Relaxed structures from a DFT study of SiH3(NMe2) adsorbed on bare Ta(110)

They can include metastable forms and reference structures, such as a clean host or a free molecule. Learned potentials proposed many of the starting structures, and made any amorphous part.

A slab (C2H9NSiTa64), relaxed in r2SCAN+rVV10 with the first 32 atoms held:
77
Lattice="11.4097 0 0 -3.8032 10.7572 0 0 0 28" pbc="T T F"
Ta 0.951 1.345 5
Ta 3.803 1.345 5
Ta 6.656 1.345 5
Ta 9.508 1.345 5
Ta 0 4.034 5
Ta 2.852 4.034 5
Ta 5.705 4.034 5
Ta 8.557 4.034 5
Ta -0.951 6.723 5
Ta 1.902 6.723 5
Ta 4.754 6.723 5
Ta 7.606 6.723 5
Ta -1.902 9.412 5
Ta 0.951 9.412 5
Ta 3.803 9.412 5
Ta 6.656 9.412 5
Ta 0 0 7.329
Ta 2.852 0 7.329
Ta 5.705 0 7.329
Ta 8.557 0 7.329
Ta -0.951 2.689 7.329
Ta 1.902 2.689 7.329
Ta 4.754 2.689 7.329
Ta 7.606 2.689 7.329
Ta -1.902 5.379 7.329
Ta 0.951 5.379 7.329
Ta 3.803 5.379 7.329
Ta 6.656 5.379 7.329
Ta -2.852 8.068 7.329
Ta 0 8.068 7.329
Ta 2.852 8.068 7.329
Ta 5.705 8.068 7.329
Ta 0.948 1.343 9.634
Ta 3.794 1.336 9.636
Ta 9.507 1.346 9.65
Ta -0.001 4.032 9.643
Ta 5.691 4.044 9.648
Ta -0.953 6.731 9.643
Ta 7.612 6.736 9.635
Ta -1.906 9.416 9.634
Ta 0.943 9.413 9.643
Ta 3.804 9.415 9.644
Ta 6.657 9.417 9.633
Ta 6.645 1.349 9.651
Ta 2.849 4.027 9.672
Ta 8.55 4.042 9.652
Ta 1.899 6.725 9.656
Ta 4.759 6.728 9.672
Ta 2.86 0.007 11.888
Ta 5.691 0.008 11.884
Ta -0.926 2.686 11.891
Ta 1.876 2.681 11.872
Ta 7.627 2.675 11.887
Ta 0.895 5.401 11.874
Ta 9.499 5.389 11.884
Ta -0.045 8.1 11.892
Ta 2.812 8.114 11.873
Ta 5.705 8.095 11.869
Ta 8.554 8.058 11.888
Ta 4.766 10.736 11.891
Ta -3.797 10.753 11.887
Ta 4.767 2.692 11.981
Ta 6.663 5.365 11.978
Ta 3.706 5.449 12.115
H 4.437 2.867 13.837
H 6.404 5.612 13.837
Si 5.415 4.244 13.998
N 3.921 5.315 14.357
H 5.045 7.103 14.628
H 2.599 3.673 14.662
C 2.85 4.629 15.118
H 1.955 5.258 15.134
C 4.227 6.561 15.098
H 3.341 7.203 15.114
H 5.927 3.878 15.351
H 3.181 4.453 16.148
H 4.512 6.32 16.13

A slab (C2H9NSiTa64), relaxed in r2SCAN+rVV10 with the first 32 atoms held:
77
Lattice="11.4097 0 0 -3.8032 10.7572 0 0 0 28" pbc="T T F"
Ta 0.951 1.345 5
Ta 3.803 1.345 5
Ta 6.656 1.345 5
Ta 9.508 1.345 5
Ta 0 4.034 5
Ta 2.852 4.034 5
Ta 5.705 4.034 5
Ta 8.557 4.034 5
Ta -0.951 6.723 5
Ta 1.902 6.723 5
Ta 4.754 6.723 5
Ta 7.606 6.723 5
Ta -1.902 9.412 5
Ta 0.951 9.412 5
Ta 3.803 9.412 5
Ta 6.656 9.412 5
Ta 0 0 7.329
Ta 2.852 0 7.329
Ta 5.705 0 7.329
Ta 8.557 0 7.329
Ta -0.951 2.689 7.329
Ta 1.902 2.689 7.329
Ta 4.754 2.689 7.329
Ta 7.606 2.689 7.329
Ta -1.902 5.379 7.329
Ta 0.951 5.379 7.329
Ta 3.803 5.379 7.329
Ta 6.656 5.379 7.329
Ta -2.852 8.068 7.329
Ta 0 8.068 7.329
Ta 2.852 8.068 7.329
Ta 5.705 8.068 7.329
Ta 6.65 1.334 9.628
Ta 9.518 1.352 9.644
Ta 2.856 4.017 9.65
Ta 8.543 4.046 9.643
Ta 1.904 6.727 9.609
Ta 4.76 6.732 9.625
Ta 7.602 6.727 9.648
Ta 0.95 9.411 9.647
Ta 3.808 9.413 9.628
Ta 6.655 9.411 9.633
Ta 0.968 1.345 9.656
Ta 3.802 1.337 9.65
Ta -0.004 4.031 9.684
Ta 5.7 4.031 9.66
Ta -0.963 6.728 9.663
Ta -1.905 9.409 9.651
Ta 4.762 2.639 11.894
Ta 7.544 2.704 11.876
Ta 3.857 5.352 11.878
Ta 6.611 5.419 11.897
Ta 1.055 5.515 11.901
Ta -0.042 8.101 11.904
Ta 2.854 8.077 11.872
Ta 5.7 8.082 11.882
Ta 8.527 8.068 11.903
Ta -3.757 10.723 11.895
Ta -0.901 10.723 11.888
Ta 4.749 10.734 11.878
Ta 1.926 10.755 11.895
Ta 10.398 2.606 11.972
Ta 1.869 2.716 12.023
Ta 9.459 5.369 11.97
H 8.966 3.598 12.934
H 2.412 4.489 12.945
H 0.389 1.604 12.971
Si -0.087 4.23 13.674
H 10.46 2.206 15.399
N -0.081 4.117 15.373
H 0.764 6.018 15.623
C -0.571 2.956 16.095
C 0.436 5.172 16.227
H 0.228 2.502 16.692
H 10.025 3.24 16.773
H 1.289 4.813 16.814
H -0.337 5.518 16.923

A slab (C2H9NSiTa64), relaxed in r2SCAN+rVV10 with the first 32 atoms held:
77
Lattice="11.4097 0 0 -3.8032 10.7572 0 0 0 28" pbc="T T F"
Ta 0.951 1.345 5
Ta 3.803 1.345 5
Ta 6.656 1.345 5
Ta 9.508 1.345 5
Ta 0 4.034 5
Ta 2.852 4.034 5
Ta 5.705 4.034 5
Ta 8.557 4.034 5
Ta -0.951 6.723 5
Ta 1.902 6.723 5
Ta 4.754 6.723 5
Ta 7.606 6.723 5
Ta -1.902 9.412 5
Ta 0.951 9.412 5
Ta 3.803 9.412 5
Ta 6.656 9.412 5
Ta 0 0 7.329
Ta 2.852 0 7.329
Ta 5.705 0 7.329
Ta 8.557 0 7.329
Ta -0.951 2.689 7.329
Ta 1.902 2.689 7.329
Ta 4.754 2.689 7.329
Ta 7.606 2.689 7.329
Ta -1.902 5.379 7.329
Ta 0.951 5.379 7.329
Ta 3.803 5.379 7.329
Ta 6.656 5.379 7.329
Ta -2.852 8.068 7.329
Ta 0 8.068 7.329
Ta 2.852 8.068 7.329
Ta 5.705 8.068 7.329
Ta 0.942 1.326 9.625
Ta 3.797 1.348 9.647
Ta 9.5 1.335 9.631
Ta 0.008 4.011 9.635
Ta -0.938 6.728 9.649
Ta 7.619 6.739 9.616
Ta -1.901 9.417 9.629
Ta 0.945 9.423 9.64
Ta 3.796 9.419 9.639
Ta 6.645 1.362 9.655
Ta 2.836 4.035 9.659
Ta 5.696 4.033 9.661
Ta 8.569 4.027 9.659
Ta 1.908 6.731 9.652
Ta 4.763 6.73 9.69
Ta 6.656 9.402 9.655
Ta 5.646 0.032 11.911
Ta 8.498 0.02 11.872
Ta 10.465 2.633 11.884
Ta 1.863 2.676 11.881
Ta 4.755 2.718 11.908
Ta 7.629 2.695 11.928
Ta -1.787 5.327 11.91
Ta 0.918 5.401 11.855
Ta 6.845 5.404 11.916
Ta -2.817 8.007 11.869
Ta -0.001 8.12 11.899
Ta 2.809 8.126 11.914
Ta -0.979 10.738 11.883
Ta 7.564 10.73 11.921
Ta 5.67 8.068 12.026
Ta 3.708 5.407 12.109
H 3.273 3.557 12.949
H 7.136 7.118 12.951
H 6.04 9.811 12.982
C 4.157 7.178 13.741
Si 5.537 4.635 13.893
H 5.128 7.642 14.087
N 4.101 5.788 14.207
H 3.364 7.752 14.25
H 5.363 3.759 15.09
H 2.192 5.978 15.094
C 3.166 5.53 15.312
H 3.033 4.454 15.42
H 3.562 5.942 16.244

A slab (C2H9NSiTa64), relaxed in r2SCAN+rVV10 with the first 32 atoms held:
77
Lattice="11.4097 0 0 -3.8032 10.7572 0 0 0 28" pbc="T T F"
Ta 0.951 1.345 5
Ta 3.803 1.345 5
Ta 6.656 1.345 5
Ta 9.508 1.345 5
Ta 0 4.034 5
Ta 2.852 4.034 5
Ta 5.705 4.034 5
Ta 8.557 4.034 5
Ta -0.951 6.723 5
Ta 1.902 6.723 5
Ta 4.754 6.723 5
Ta 7.606 6.723 5
Ta -1.902 9.412 5
Ta 0.951 9.412 5
Ta 3.803 9.412 5
Ta 6.656 9.412 5
Ta 0 0 7.329
Ta 2.852 0 7.329
Ta 5.705 0 7.329
Ta 8.557 0 7.329
Ta -0.951 2.689 7.329
Ta 1.902 2.689 7.329
Ta 4.754 2.689 7.329
Ta 7.606 2.689 7.329
Ta -1.902 5.379 7.329
Ta 0.951 5.379 7.329
Ta 3.803 5.379 7.329
Ta 6.656 5.379 7.329
Ta -2.852 8.068 7.329
Ta 0 8.068 7.329
Ta 2.852 8.068 7.329
Ta 5.705 8.068 7.329
Ta 0.956 1.343 9.634
Ta 6.657 1.349 9.636
Ta 9.519 1.336 9.624
Ta 0 4.024 9.631
Ta 2.842 4.033 9.626
Ta 5.7 4.043 9.649
Ta 8.565 4.041 9.625
Ta -0.959 6.727 9.644
Ta 1.889 6.715 9.63
Ta 7.6 6.73 9.647
Ta -1.902 9.421 9.641
Ta 3.81 1.35 9.656
Ta 4.742 6.737 9.67
Ta 0.949 9.414 9.66
Ta 3.8 9.418 9.685
Ta 6.652 9.412 9.661
Ta 2.836 0.023 11.895
Ta 5.716 0.044 11.945
Ta -0.934 2.646 11.875
Ta 1.903 2.724 11.909
Ta 4.758 2.728 11.89
Ta 7.631 2.702 11.883
Ta -1.864 5.332 11.885
Ta 0.909 5.435 11.857
Ta 3.773 5.357 11.94
Ta 6.745 5.355 11.882
Ta 8.557 8.042 11.913
Ta -0.075 8.116 11.877
Ta -3.758 10.754 11.89
Ta 8.6 0.027 11.966
Ta 5.663 8.054 12.017
Ta 2.729 8.011 12.06
H 7.201 1.069 12.928
H 3.375 3.675 12.983
H 7.111 7.082 12.957
C 4.176 7.026 13.684
Si 3.633 9.692 13.936
H 5.198 7.329 14.044
H 4.041 6.014 14.127
N 3.192 7.954 14.201
H 1.901 6.535 15.055
H 3.162 10.3 15.218
C 2.328 7.511 15.298
H 1.512 8.223 15.417
H 2.901 7.449 16.228

A slab (C2H9NSiTa64), relaxed in rev-vdW-DF2 with the first 32 atoms held:
77
Lattice="11.4314 0 0 -3.8105 10.7776 0 0 0 28.0532" pbc="T T F"
Ta 0.953 1.348 5.01
Ta 3.81 1.348 5.01
Ta 6.669 1.348 5.01
Ta 9.526 1.348 5.01
Ta 0 4.042 5.01
Ta 2.857 4.042 5.01
Ta 5.716 4.042 5.01
Ta 8.573 4.042 5.01
Ta -0.953 6.736 5.01
Ta 1.906 6.736 5.01
Ta 4.763 6.736 5.01
Ta 7.621 6.736 5.01
Ta -1.906 9.43 5.01
Ta 0.953 9.43 5.01
Ta 3.81 9.43 5.01
Ta 6.669 9.43 5.01
Ta 0 0 7.343
Ta 2.857 0 7.343
Ta 5.716 0 7.343
Ta 8.573 0 7.343
Ta -0.953 2.694 7.343
Ta 1.906 2.694 7.343
Ta 4.763 2.694 7.343
Ta 7.621 2.694 7.343
Ta -1.906 5.389 7.343
Ta 0.953 5.389 7.343
Ta 3.81 5.389 7.343
Ta 6.669 5.389 7.343
Ta -2.857 8.083 7.343
Ta 0 8.083 7.343
Ta 2.857 8.083 7.343
Ta 5.716 8.083 7.343
Ta 0.951 1.345 9.653
Ta 3.804 1.338 9.652
Ta 9.524 1.349 9.67
Ta 6.657 1.353 9.672
Ta 0.001 4.04 9.664
Ta 2.861 4.038 9.692
Ta 5.703 4.051 9.671
Ta 8.564 4.05 9.671
Ta -0.953 6.741 9.662
Ta 1.907 6.735 9.676
Ta 4.768 6.735 9.693
Ta 7.628 6.745 9.652
Ta -1.907 9.432 9.652
Ta 0.948 9.43 9.662
Ta 3.813 9.43 9.664
Ta 6.67 9.433 9.653
Ta 2.87 0.008 11.903
Ta 5.704 0.006 11.902
Ta -0.929 2.689 11.909
Ta 1.887 2.692 11.884
Ta 7.64 2.682 11.912
Ta 0.908 5.408 11.895
Ta 9.515 5.398 11.901
Ta -0.039 8.111 11.909
Ta 2.826 8.119 11.895
Ta 5.712 8.103 11.886
Ta 8.57 8.07 11.903
Ta -3.804 10.774 11.901
Ta 4.777 10.757 11.909
Ta 4.782 2.686 12.002
Ta 6.681 5.376 12.001
Ta 3.716 5.453 12.136
H 4.479 2.837 13.875
H 6.427 5.622 13.87
Si 5.449 4.232 14.033
N 3.94 5.289 14.402
H 2.63 3.622 14.681
H 5.053 7.093 14.683
C 2.867 4.585 15.15
H 1.956 5.205 15.162
C 4.232 6.538 15.152
H 3.335 7.179 15.166
H 5.987 3.858 15.384
H 3.19 4.403 16.192
H 4.514 6.296 16.193

A slab (C2H9NSiTa64), relaxed in vdW-DF2 with the first 32 atoms held:
77
Lattice="11.7143 0 0 -3.9048 11.0444 0 0 0 28.7476" pbc="T T F"
Ta 0.976 1.381 5.134
Ta 3.905 1.381 5.134
Ta 6.834 1.381 5.134
Ta 9.762 1.381 5.134
Ta 0 4.142 5.134
Ta 2.928 4.142 5.134
Ta 5.857 4.142 5.134
Ta 8.786 4.142 5.134
Ta -0.976 6.902 5.134
Ta 1.953 6.902 5.134
Ta 4.881 6.902 5.134
Ta 7.809 6.902 5.134
Ta -1.953 9.663 5.134
Ta 0.976 9.663 5.134
Ta 3.905 9.663 5.134
Ta 6.834 9.663 5.134
Ta 0 0 7.525
Ta 2.928 0 7.525
Ta 5.857 0 7.525
Ta 8.786 0 7.525
Ta -0.976 2.761 7.525
Ta 1.953 2.761 7.525
Ta 4.881 2.761 7.525
Ta 7.809 2.761 7.525
Ta -1.953 5.523 7.525
Ta 0.976 5.523 7.525
Ta 3.905 5.523 7.525
Ta 6.834 5.523 7.525
Ta -2.928 8.283 7.525
Ta 0 8.283 7.525
Ta 2.928 8.283 7.525
Ta 5.857 8.283 7.525
Ta 0.973 1.377 9.889
Ta 3.9 1.375 9.894
Ta 6.818 1.386 9.906
Ta 9.758 1.383 9.907
Ta 0.002 4.139 9.9
Ta 2.934 4.14 9.933
Ta 5.843 4.152 9.917
Ta 8.775 4.154 9.906
Ta -0.978 6.909 9.9
Ta 1.956 6.9 9.913
Ta 4.884 6.898 9.934
Ta 7.813 6.909 9.895
Ta -1.954 9.665 9.891
Ta 0.97 9.662 9.9
Ta 3.908 9.662 9.9
Ta 6.835 9.667 9.889
Ta 2.945 0.009 12.187
Ta 5.84 0.008 12.187
Ta 7.833 2.745 12.182
Ta -0.952 2.754 12.195
Ta 1.925 2.755 12.163
Ta 0.936 5.537 12.18
Ta 9.747 5.536 12.187
Ta -0.041 8.312 12.198
Ta 2.901 8.314 12.18
Ta 5.853 8.31 12.164
Ta 8.782 8.265 12.187
Ta -3.901 11.042 12.19
Ta 4.895 11.024 12.195
Ta 4.913 2.754 12.316
Ta 6.847 5.495 12.319
Ta 3.799 5.594 12.442
H 4.663 2.926 14.223
H 6.592 5.677 14.224
Si 5.604 4.318 14.4
N 4.094 5.375 14.796
H 2.761 3.715 15.086
H 5.198 7.193 15.098
C 3.013 4.658 15.563
H 2.117 5.283 15.602
C 4.396 6.632 15.57
H 3.502 7.26 15.608
H 6.178 3.914 15.714
H 3.35 4.457 16.588
H 4.696 6.379 16.595

A slab (C2H9NSiTa64), relaxed in rev-vdW-DF2 with the first 32 atoms held:
77
Lattice="11.4314 0 0 -3.8105 10.7776 0 0 0 28.0532" pbc="T T F"
Ta 0.953 1.348 5.01
Ta 3.81 1.348 5.01
Ta 6.669 1.348 5.01
Ta 9.526 1.348 5.01
Ta 0 4.042 5.01
Ta 2.857 4.042 5.01
Ta 5.716 4.042 5.01
Ta 8.573 4.042 5.01
Ta -0.953 6.736 5.01
Ta 1.906 6.736 5.01
Ta 4.763 6.736 5.01
Ta 7.621 6.736 5.01
Ta -1.906 9.43 5.01
Ta 0.953 9.43 5.01
Ta 3.81 9.43 5.01
Ta 6.669 9.43 5.01
Ta 0 0 7.343
Ta 2.857 0 7.343
Ta 5.716 0 7.343
Ta 8.573 0 7.343
Ta -0.953 2.694 7.343
Ta 1.906 2.694 7.343
Ta 4.763 2.694 7.343
Ta 7.621 2.694 7.343
Ta -1.906 5.389 7.343
Ta 0.953 5.389 7.343
Ta 3.81 5.389 7.343
Ta 6.669 5.389 7.343
Ta -2.857 8.083 7.343
Ta 0 8.083 7.343
Ta 2.857 8.083 7.343
Ta 5.716 8.083 7.343
Ta 0.944 1.329 9.64
Ta 7.632 6.749 9.642
Ta -1.903 9.434 9.649
Ta 9.517 1.337 9.653
Ta 3.807 1.351 9.663
Ta 6.658 1.363 9.673
Ta 0.006 4.02 9.655
Ta 2.842 4.042 9.674
Ta 5.707 4.043 9.686
Ta 8.582 4.036 9.678
Ta -0.941 6.74 9.666
Ta 1.914 6.742 9.672
Ta 4.771 6.74 9.71
Ta 0.949 9.44 9.661
Ta 3.804 9.434 9.66
Ta 6.669 9.417 9.674
Ta 5.666 0.031 11.927
Ta 8.52 0.015 11.892
Ta 10.485 2.638 11.903
Ta 1.865 2.681 11.897
Ta 4.768 2.719 11.927
Ta 7.643 2.693 11.939
Ta -1.8 5.342 11.921
Ta 0.929 5.408 11.877
Ta -2.823 8.02 11.893
Ta -0.004 8.128 11.914
Ta 2.811 8.14 11.931
Ta 7.588 10.746 11.933
Ta -0.975 10.763 11.897
Ta 6.848 5.403 11.953
Ta 5.682 8.069 12.042
Ta 3.717 5.421 12.124
H 3.286 3.562 12.972
H 7.146 7.124 12.99
H 6.059 9.822 13.003
C 4.16 7.195 13.771
Si 5.537 4.648 13.947
H 5.133 7.66 14.131
N 4.083 5.803 14.24
H 3.356 7.783 14.266
H 5.335 3.753 15.138
H 2.166 6.022 15.12
C 3.137 5.55 15.34
H 2.981 4.468 15.44
H 3.537 5.949 16.287

A slab (C2H9NSiTa64), relaxed in vdW-DF2 with the first 32 atoms held:
77
Lattice="11.7143 0 0 -3.9048 11.0444 0 0 0 28.7476" pbc="T T F"
Ta 0.976 1.381 5.134
Ta 3.905 1.381 5.134
Ta 6.834 1.381 5.134
Ta 9.762 1.381 5.134
Ta 0 4.142 5.134
Ta 2.928 4.142 5.134
Ta 5.857 4.142 5.134
Ta 8.786 4.142 5.134
Ta -0.976 6.902 5.134
Ta 1.953 6.902 5.134
Ta 4.881 6.902 5.134
Ta 7.809 6.902 5.134
Ta -1.953 9.663 5.134
Ta 0.976 9.663 5.134
Ta 3.905 9.663 5.134
Ta 6.834 9.663 5.134
Ta 0 0 7.525
Ta 2.928 0 7.525
Ta 5.857 0 7.525
Ta 8.786 0 7.525
Ta -0.976 2.761 7.525
Ta 1.953 2.761 7.525
Ta 4.881 2.761 7.525
Ta 7.809 2.761 7.525
Ta -1.953 5.523 7.525
Ta 0.976 5.523 7.525
Ta 3.905 5.523 7.525
Ta 6.834 5.523 7.525
Ta -2.928 8.283 7.525
Ta 0 8.283 7.525
Ta 2.928 8.283 7.525
Ta 5.857 8.283 7.525
Ta 0.97 1.361 9.881
Ta 3.9 1.386 9.903
Ta 6.819 1.397 9.912
Ta 9.753 1.371 9.888
Ta 0.007 4.118 9.89
Ta 2.916 4.144 9.916
Ta 5.851 4.148 9.925
Ta 8.793 4.137 9.916
Ta -0.965 6.908 9.905
Ta 1.963 6.91 9.908
Ta 7.819 6.913 9.88
Ta 6.835 9.648 9.912
Ta -1.951 9.666 9.886
Ta 0.972 9.675 9.898
Ta 3.898 9.667 9.896
Ta 4.888 6.909 9.957
Ta 5.803 0.037 12.211
Ta 8.728 0.015 12.173
Ta 1.918 2.747 12.192
Ta 10.751 2.705 12.187
Ta 4.896 2.805 12.214
Ta 7.839 2.75 12.215
Ta -1.855 5.471 12.206
Ta 0.952 5.54 12.156
Ta -2.895 8.211 12.173
Ta 0.003 8.331 12.198
Ta 2.89 8.341 12.216
Ta -1.006 11.024 12.18
Ta 7.775 11.017 12.222
Ta 7.011 5.53 12.274
Ta 5.817 8.287 12.322
Ta 3.795 5.549 12.428
H 3.374 3.619 13.265
H 7.31 7.338 13.254
H 6.197 10.081 13.287
C 4.262 7.407 14.174
Si 5.685 4.862 14.342
H 5.211 7.854 14.547
N 4.182 5.973 14.592
H 3.456 7.961 14.67
H 5.453 3.907 15.469
H 2.27 6.161 15.519
C 3.244 5.71 15.726
H 3.113 4.636 15.842
H 3.65 6.13 16.651
